Relaxed structures: P63/mmc MgMoN2(10-12) on F-43m GaAs(100)

2 cells of MgMoN2(10-12) on 4 of GaAs(100), with [1-210] along [001]; the film is strained by −2.8% and −3.0% in the plane and +1.7% along its normal. The learned potential PET-MAD placed the film on the substrate, for up to three pairs of terminations. DFT then relaxed up to 6 Å on each side of the interface, with the rest of the substrate held and the rest of the film rigid, and the same atoms of each slab alone.

The interface (32 As, 32 Ga, 40 Mg, 40 Mo and 80 N atoms), relaxed in r2SCAN+rVV10:
224
Lattice="3.9949 3.9949 0 -7.9899 7.9899 0 0 0 60.48" pbc="T T F"
Ga 0.001 -0.001 7.789
Ga -3.994 3.994 7.789
As -0.006 2.286 7.884
As -0.003 5.702 7.883
As -4.001 6.281 7.884
As -3.998 9.697 7.883
Ga 1.994 1.995 9.391
Ga -2.001 5.99 9.391
Ga 1.993 5.991 9.39
Ga -2.002 9.986 9.39
As -2 3.992 10.839
As 1.999 3.991 10.838
As -5.995 7.987 10.839
As -1.996 7.986 10.838
Ga 0 0 12.246
Ga -3.995 3.995 12.246
Ga 0 3.995 12.246
Ga -3.995 7.99 12.246
As 0 1.997 13.659
As -3.995 5.992 13.659
As 0 5.992 13.659
As -3.995 9.987 13.659
Ga -1.998 1.998 15.071
Ga 1.997 1.998 15.071
Ga -5.992 5.992 15.071
Ga -1.998 5.992 15.071
As -1.998 3.995 16.484
As 1.997 3.995 16.484
As -5.992 7.99 16.484
As -1.998 7.99 16.484
Ga 0 0 17.896
Ga -3.995 3.995 17.896
Ga 0 3.995 17.896
Ga -3.995 7.99 17.896
As 0 1.997 19.308
As -3.995 5.992 19.308
As 0 5.992 19.308
As -3.995 9.987 19.308
Ga -1.998 1.998 20.721
Ga 1.998 1.997 20.721
Ga -5.992 5.992 20.721
Ga -1.998 5.992 20.721
As -1.998 3.995 22.133
As 1.997 3.995 22.133
As -5.992 7.99 22.133
As -1.998 7.99 22.133
Ga -3.998 4.022 23.545
Ga 0.011 3.99 23.532
Ga -3.997 8.006 23.549
Ga -3.998 11.964 23.55
As 0.027 1.988 24.931
As -0.039 5.999 24.92
As -4.018 6.024 24.962
As -4.004 9.979 25.006
Ga -2.031 2.086 26.278
Ga -5.983 6.043 26.438
Ga -2.021 6.109 26.361
Ga -5.987 9.918 26.482
As -1.981 4.067 27.734
As 2.695 4.198 27.697
As -1.759 8.03 27.807
As -6.211 7.931 28.027
Ga 0.27 3.31 28.103
Ga -3.967 8.249 28.836
N 1.681 4.119 29.287
N -0.258 2.066 29.393
Mo -1.497 3.41 30.346
Mo 0.511 5.414 30.362
Mg 3.417 4.466 30.546
Mg -3.61 5.504 30.534
Mg -1.591 7.534 30.464
Mg 1.43 2.447 30.555
N -1.527 5.463 30.557
N 0.458 7.434 30.569
N -3.666 7.574 30.736
N -1.704 9.618 30.822
Mo -5.723 7.629 31.149
Mo -3.635 9.673 31.188
N 0.094 3.844 31.621
N 2.076 5.823 31.632
N 2.97 2.971 32.014
N -7.026 8.949 32.02
Mo -1.232 5.16 32.614
Mo 0.768 7.154 32.621
N -3.286 5.217 32.815
N -1.287 7.214 32.824
Mg -3.327 7.259 32.933
Mg -0.348 2.277 32.96
Mg 1.653 4.269 32.966
Mg -1.33 9.254 32.973
N -5.391 7.338 33.145
N -3.414 9.325 33.171
Mo -5.475 9.41 33.368
Mo -3.475 11.411 33.372
N -1.659 3.593 33.933
N 0.336 5.589 33.934
N 1.206 2.723 34.352
N 3.208 4.721 34.352
Mo -2.971 4.906 34.909
Mo -0.974 6.901 34.91
N -3.034 6.965 35.117
N -1.037 8.963 35.119
Mg -0.102 4.031 35.287
Mg 1.896 6.028 35.287
Mg -5.093 7.028 35.287
Mg -3.096 9.026 35.287
N -5.16 9.095 35.468
N -3.163 11.093 35.468
Mo 0.772 1.162 35.674
Mo 2.77 3.16 35.674
N -1.411 5.345 36.23
N 0.586 7.342 36.23
N -0.538 2.467 36.652
N 1.46 4.464 36.652
Mo -2.719 6.651 37.21
Mo -0.721 8.648 37.21
N -4.776 6.709 37.415
N -2.778 8.707 37.415
Mg -1.847 3.778 37.595
Mg 0.151 5.776 37.595
Mg -4.841 8.773 37.595
Mg -2.843 10.771 37.595
N -6.905 8.842 37.777
N -4.908 10.84 37.777
Mo 1.025 2.907 37.982
Mo 3.022 4.905 37.982
N -3.156 5.092 38.538
N -1.159 7.09 38.538
N -0.285 4.212 38.96
N 1.713 6.209 38.96
Mo -4.464 6.398 39.518
Mo -2.466 8.396 39.518
N -4.523 8.454 39.723
N -2.525 10.451 39.723
Mg -1.594 5.523 39.903
Mg 0.404 7.52 39.903
Mg -6.585 8.521 39.903
Mg -4.588 10.518 39.903
N 1.338 2.597 40.085
N 3.335 4.595 40.085
Mo -0.72 2.655 40.29
Mo 1.278 4.652 40.29
N -2.903 6.837 40.846
N -0.906 8.835 40.846
N -2.03 3.959 41.268
N -0.032 5.957 41.268
Mo -4.211 8.143 41.826
Mo -2.214 10.14 41.826
N -6.268 8.201 42.031
N -4.27 10.199 42.031
Mg 1.657 2.275 42.211
Mg 3.655 4.273 42.211
Mg -3.339 5.27 42.211
Mg -1.341 7.268 42.211
N -0.407 2.345 42.393
N 1.59 4.342 42.393
Mo -0.467 4.399 42.598
Mo 1.53 6.397 42.598
N -4.648 6.585 43.154
N -2.651 8.582 43.154
N -1.777 5.704 43.576
N 0.22 7.701 43.576
Mo -5.956 7.89 44.134
Mo -3.958 9.888 44.134
N -6.015 9.946 44.339
N -4.018 11.944 44.339
Mg -0.088 2.023 44.519
Mg 1.91 4.02 44.519
Mg -3.086 7.015 44.519
Mg -1.089 9.013 44.519
N -0.155 4.09 44.7
N 1.843 6.087 44.7
Mo -2.212 4.147 44.906
Mo -0.215 6.144 44.906
N -4.395 8.329 45.462
N -2.398 10.327 45.462
N -3.522 5.451 45.884
N -1.524 7.449 45.884
Mo -5.703 9.635 46.442
Mo -3.706 11.633 46.442
N 0.23 1.704 46.647
N 2.228 3.701 46.647
Mg 0.165 3.768 46.827
Mg 2.162 5.765 46.827
Mg -4.831 6.763 46.827
Mg -2.833 8.76 46.827
N -1.899 3.837 47.008
N 0.098 5.834 47.008
Mo -1.96 5.891 47.208
Mo 0.037 7.888 47.208
N -6.14 8.075 47.753
N -4.143 10.072 47.753
N -3.266 7.197 48.155
N -1.269 9.194 48.155
Mo 0.55 1.382 48.752
Mo 2.547 3.38 48.752
N 0.475 3.459 48.949
N 2.472 5.456 48.949
Mg -1.605 3.545 49.128
Mg 0.392 5.542 49.128
Mg -4.606 8.539 49.12
Mg -2.609 10.536 49.12
N -1.647 5.582 49.307
N 0.35 7.58 49.307
Mo -3.695 5.631 49.45
Mo -1.697 7.628 49.45
N -5.918 9.849 50.131
N -3.92 11.847 50.131
N -5.026 6.96 50.38
N -3.029 8.958 50.38
Mo 0.708 3.227 50.906
Mo 2.705 5.225 50.906
N -1.266 3.205 51.363
N 0.731 5.202 51.363
Mg -1.375 5.312 51.556
Mg 0.622 7.309 51.556
Mg -6.351 8.288 51.633
Mg -4.354 10.286 51.633
N -3.455 5.393 51.725
N -1.458 7.39 51.725
Mo -3.533 7.466 51.718
Mo -1.535 9.464 51.718
N -4.547 8.478 52.732
N -2.549 10.475 52.732

The strained slab of P63/mmc MgMoN2(10-12) alone (40 Mg, 40 Mo and 80 N atoms), relaxed in r2SCAN+rVV10:
160
Lattice="3.9949 3.9949 0 -7.9899 7.9899 0 0 0 38.4" pbc="T T F"
N -0.35 2.315 7.516
N 1.648 4.312 7.516
Mo -1.359 3.326 8.544
Mo 0.639 5.323 8.545
N -1.432 5.397 8.546
N 0.565 7.394 8.546
Mg 1.489 2.475 8.592
Mg 3.486 4.472 8.592
Mg -3.523 5.49 8.681
Mg -1.526 7.488 8.681
N -3.625 7.59 8.899
N -1.628 9.587 8.899
Mo -5.617 7.584 9.308
Mo -3.619 9.581 9.308
N 0.138 3.826 9.855
N 2.135 5.824 9.855
N -6.981 8.947 10.133
N -4.983 10.945 10.133
Mo -1.205 5.169 10.783
Mo 0.793 7.166 10.783
N -3.254 5.221 10.953
N -1.257 7.218 10.953
Mg -0.291 2.257 11.126
Mg 1.707 4.254 11.126
Mg -3.295 7.259 11.099
Mg -1.297 9.257 11.099
N -5.369 7.336 11.291
N -3.371 9.334 11.291
Mo -5.445 9.41 11.498
Mo -3.448 11.407 11.498
N -1.637 3.603 12.091
N 0.361 5.6 12.091
N 1.24 2.724 12.499
N 3.238 4.721 12.499
Mo -2.943 4.911 13.052
Mo -0.946 6.908 13.052
N -3.004 6.968 13.263
N -1.006 8.966 13.263
Mg -0.071 4.032 13.43
Mg 1.926 6.03 13.43
Mg -5.063 7.03 13.43
Mg -3.065 9.027 13.43
N -5.13 9.097 13.611
N -3.132 11.094 13.611
Mo 0.803 1.164 13.816
Mo 2.8 3.162 13.816
N -1.381 5.347 14.372
N 0.617 7.344 14.372
N -0.507 2.469 14.795
N 1.49 4.466 14.795
Mo -2.688 6.652 15.353
Mo -0.691 8.65 15.353
N -4.745 6.711 15.558
N -2.748 8.708 15.558
Mg -1.816 3.78 15.738
Mg 0.181 5.777 15.738
Mg -4.81 8.775 15.738
Mg -2.813 10.772 15.738
N -6.875 8.844 15.919
N -4.877 10.842 15.919
Mo 1.055 2.909 16.125
Mo 3.053 4.906 16.125
N -3.126 5.094 16.68
N -1.128 7.091 16.68
N -0.255 4.213 17.103
N 1.743 6.211 17.103
Mo -4.433 6.4 17.661
Mo -2.436 8.397 17.661
N -4.492 8.456 17.866
N -2.495 10.453 17.866
Mg -1.564 5.525 18.046
Mg 0.434 7.522 18.046
Mg -6.555 8.522 18.046
Mg -4.558 10.52 18.046
N 1.368 2.599 18.227
N 3.365 4.596 18.227
Mo -0.69 2.656 18.433
Mo 1.308 4.654 18.433
N -2.873 6.839 18.988
N -0.875 8.836 18.988
N -1.999 3.961 19.411
N -0.002 5.958 19.411
Mo -4.181 8.144 19.969
Mo -2.183 10.142 19.969
N -6.237 8.203 20.174
N -4.24 10.2 20.174
Mg 1.688 2.277 20.354
Mg 3.685 4.274 20.354
Mg -3.308 5.272 20.354
Mg -1.311 7.269 20.354
N -0.377 2.346 20.535
N 1.621 4.344 20.535
Mo -0.437 4.401 20.741
Mo 1.56 6.398 20.741
N -4.618 6.586 21.297
N -2.62 8.584 21.297
N -1.747 5.706 21.719
N 0.251 7.703 21.719
Mo -5.925 7.892 22.277
Mo -3.928 9.889 22.277
N -5.985 9.948 22.482
N -3.987 11.945 22.482
Mg -0.057 2.024 22.662
Mg 1.94 4.022 22.662
Mg -3.056 7.017 22.662
Mg -1.058 9.014 22.662
N -0.124 4.091 22.843
N 1.873 6.089 22.843
Mo -2.182 4.148 23.049
Mo -0.184 6.146 23.049
N -4.365 8.331 23.605
N -2.368 10.328 23.605
N -3.492 5.453 24.027
N -1.494 7.45 24.027
Mo -5.673 9.637 24.585
Mo -3.675 11.634 24.585
N 0.261 1.705 24.79
N 2.258 3.703 24.79
Mg 0.195 3.769 24.97
Mg 2.193 5.767 24.97
Mg -4.801 6.764 24.97
Mg -2.803 8.762 24.97
N -1.869 3.839 25.152
N 0.128 5.836 25.152
Mo -1.93 5.892 25.351
Mo 0.068 7.89 25.351
N -6.11 8.076 25.896
N -4.112 10.074 25.896
N -3.236 7.198 26.298
N -1.238 9.196 26.298
Mo 0.58 1.384 26.895
Mo 2.578 3.381 26.895
N 0.505 3.461 27.092
N 2.503 5.458 27.092
Mg -1.575 3.546 27.27
Mg 0.423 5.544 27.27
Mg -4.576 8.54 27.263
Mg -2.578 10.538 27.263
N -1.617 5.584 27.45
N 0.381 7.581 27.45
Mo -3.664 5.632 27.593
Mo -1.667 7.63 27.593
N -5.887 9.851 28.274
N -3.89 11.848 28.274
N -4.996 6.962 28.523
N -2.998 8.959 28.523
Mo 0.738 3.229 29.049
Mo 2.736 5.226 29.049
N -1.236 3.207 29.506
N 0.762 5.204 29.506
Mg -1.345 5.314 29.699
Mg 0.653 7.311 29.699
Mg -6.321 8.29 29.776
Mg -4.324 10.287 29.776
N -3.425 5.394 29.868
N -1.427 7.392 29.868
Mo -3.502 7.468 29.861
Mo -1.505 9.465 29.861
N -4.516 8.479 30.875
N -2.519 10.477 30.875

The interface (32 As, 32 Ga, 40 Mg, 40 Mo and 80 N atoms), relaxed in r2SCAN+rVV10:
224
Lattice="3.9949 3.9949 0 -7.9899 7.9899 0 0 0 60.48" pbc="T T F"
As 0.002 5.972 6.946
As -3.993 9.967 6.946
Ga -1.498 5.989 8.731
Ga 1.494 5.989 8.738
Ga -5.493 9.984 8.731
Ga -2.501 9.984 8.738
As -1.999 3.994 10.057
As 1.998 3.991 10.059
As -5.993 7.989 10.057
As -1.997 7.986 10.059
Ga 0 0.022 11.491
Ga -3.995 4.017 11.491
Ga -0.001 3.974 11.49
Ga -3.996 7.969 11.49
As 0 1.997 12.905
As -3.995 5.992 12.905
As 0 5.992 12.905
As -3.995 9.987 12.905
Ga -1.998 1.998 14.318
Ga 1.997 1.998 14.318
Ga -5.992 5.992 14.318
Ga -1.998 5.992 14.318
As -1.998 3.995 15.73
As 1.997 3.995 15.73
As -5.992 7.99 15.73
As -1.998 7.99 15.73
Ga 0 0 17.143
Ga -3.995 3.995 17.143
Ga 0 3.995 17.143
Ga -3.995 7.99 17.143
As 0 1.997 18.555
As -3.995 5.992 18.555
As 0 5.992 18.555
As -3.995 9.987 18.555
Ga -1.998 1.998 19.967
Ga 1.998 1.997 19.967
Ga -5.992 5.992 19.967
Ga -1.998 5.992 19.967
As -1.998 3.995 21.38
As 1.997 3.995 21.38
As -5.992 7.99 21.38
As -1.998 7.99 21.38
Ga 0 0 22.792
Ga -3.995 3.995 22.792
Ga 0 3.995 22.792
Ga -3.995 7.99 22.792
As -0.056 1.998 24.182
As -4.02 5.979 24.219
As 0.043 5.998 24.16
As -4.077 10.003 24.244
Ga -1.941 6.008 25.514
Ga -6.05 6.079 25.618
Ga 1.854 2.107 25.665
Ga 1.979 5.912 25.652
As -1.917 4.012 26.861
As -6.092 8.07 27.014
As -2.016 7.93 27.054
As 1.833 4.036 27.231
Ga -3.887 4.374 28.15
Ga -4.324 8.997 28.498
Ga -4.05 11.606 28.472
Ga -0.303 3.9 28.673
As -3.26 6.752 28.919
N 0.403 7.238 29.65
As 0.385 1.734 29.805
N -0.717 4.731 30.271
Mo -3.98 4.054 31.192
Mo -1.993 6.032 31.187
Mg 0.93 5.057 31.397
N -4.043 6.088 31.41
N -2.04 8.075 31.406
Mg -1.083 3.167 31.511
Mg -6.115 6.147 31.458
Mg -4.123 8.142 31.464
N -6.164 8.166 31.748
N -4.187 10.201 31.719
Mo 1.838 2.226 31.973
Mo 3.762 4.193 31.974
N -2.41 4.461 32.483
N -0.392 6.454 32.455
N -1.556 1.573 32.856
N 0.474 3.564 32.879
Mo -3.738 5.782 33.506
Mo -1.732 7.774 33.493
N -5.793 5.83 33.7
N -3.793 7.835 33.695
Mg -2.856 2.894 33.825
Mg -0.847 4.9 33.827
Mg -5.85 7.882 33.828
Mg -3.849 9.876 33.857
N -7.928 7.96 34.017
N -5.927 9.95 34.034
Mo 0.002 2.029 34.22
Mo 1.995 4.03 34.218
N -4.166 4.209 34.806
N -2.164 6.204 34.804
N -1.304 3.34 35.21
N 0.695 5.336 35.212
Mo -5.481 5.521 35.778
Mo -3.483 7.519 35.776
N -5.545 7.581 35.985
N -3.548 9.58 35.987
Mg -2.614 4.646 36.15
Mg -0.616 6.644 36.15
Mg -7.605 7.644 36.15
Mg -5.608 9.642 36.15
N 0.318 1.721 36.331
N 2.315 3.718 36.331
Mo -1.74 1.778 36.536
Mo 0.258 3.776 36.536
N -3.923 5.961 37.092
N -1.925 7.958 37.092
N -3.049 3.083 37.515
N -1.052 5.08 37.515
Mo -5.231 7.266 38.073
Mo -3.233 9.264 38.073
N -7.287 7.325 38.278
N -5.29 9.322 38.278
Mg 0.638 1.399 38.458
Mg 2.635 3.396 38.458
Mg -4.358 4.394 38.458
Mg -2.361 6.391 38.458
N -1.427 1.468 38.639
N 0.571 3.466 38.639
Mo -1.487 3.523 38.844
Mo 0.511 5.52 38.844
N -5.668 5.708 39.4
N -3.67 7.705 39.4
N -2.797 4.827 39.823
N -0.799 6.825 39.823
Mo -6.975 7.014 40.381
Mo -4.978 9.011 40.381
N 0.955 1.08 40.586
N 2.953 3.077 40.586
Mg -1.107 1.146 40.766
Mg 0.89 3.144 40.766
Mg -4.106 6.139 40.766
Mg -2.108 8.136 40.766
N -1.174 3.213 40.947
N 0.823 5.211 40.947
Mo -3.232 3.27 41.152
Mo -1.234 5.268 41.152
N -5.415 7.453 41.708
N -3.417 9.45 41.708
N -4.542 4.575 42.131
N -2.544 6.572 42.131
Mo -6.723 8.758 42.689
Mo -4.725 10.756 42.689
N -0.789 0.827 42.894
N 1.208 2.825 42.894
Mg -0.855 2.891 43.074
Mg 1.143 4.889 43.074
Mg -5.85 5.886 43.074
Mg -3.853 7.883 43.074
N -2.919 2.96 43.255
N -0.922 4.958 43.255
Mo -2.979 5.015 43.46
Mo -0.982 7.013 43.46
N -7.16 7.2 44.016
N -5.162 9.198 44.016
N -4.289 6.32 44.439
N -2.291 8.317 44.439
Mo -0.478 0.516 44.997
Mo 1.52 2.513 44.997
N -0.537 2.572 45.202
N 1.461 4.569 45.202
Mg -2.599 2.638 45.382
Mg -0.602 4.636 45.382
Mg -5.598 7.631 45.382
Mg -3.6 9.628 45.382
N -2.666 4.705 45.563
N -0.669 6.703 45.563
Mo -4.724 4.762 45.768
Mo -2.726 6.76 45.768
N -6.907 8.945 46.324
N -4.91 10.942 46.324
N -6.034 6.067 46.747
N -4.036 8.065 46.747
Mo -0.225 2.261 47.305
Mo 1.773 4.258 47.305
N -2.282 2.319 47.51
N -0.284 4.317 47.51
Mg -2.347 4.383 47.69
Mg -0.349 6.381 47.69
Mg -7.343 7.378 47.69
Mg -5.345 9.376 47.69
N -4.411 4.453 47.871
N -2.414 6.45 47.871
Mo -4.472 6.506 48.07
Mo -2.475 8.504 48.07
N -0.662 0.701 48.616
N 1.335 2.698 48.616
N -5.778 7.812 49.017
N -3.78 9.81 49.017
Mo -1.962 1.998 49.615
Mo 0.036 3.995 49.615
N -2.037 4.075 49.812
N -0.039 6.072 49.812
Mg 0.872 1.165 49.983
Mg 2.869 3.162 49.983
Mg -4.117 4.16 49.99
Mg -2.119 6.158 49.99
N -4.159 6.198 50.17
N -2.161 8.195 50.17
Mo -6.206 6.246 50.313
Mo -4.209 8.244 50.313
N -0.439 2.475 50.994
N 1.558 4.472 50.994
N -7.538 7.576 51.243
N -5.54 9.573 51.243
Mo -1.804 3.843 51.769
Mo 0.194 5.84 51.769
N -3.778 3.821 52.226
N -1.781 5.818 52.226
Mg -3.887 5.928 52.419
Mg -1.889 7.925 52.419
Mg -0.873 0.914 52.496
Mg 1.124 2.911 52.496
N -5.967 6.008 52.588
N -3.969 8.006 52.588
Mo -6.044 8.082 52.581
Mo -4.047 10.079 52.581
N 0.932 1.103 53.595
N 2.929 3.101 53.595
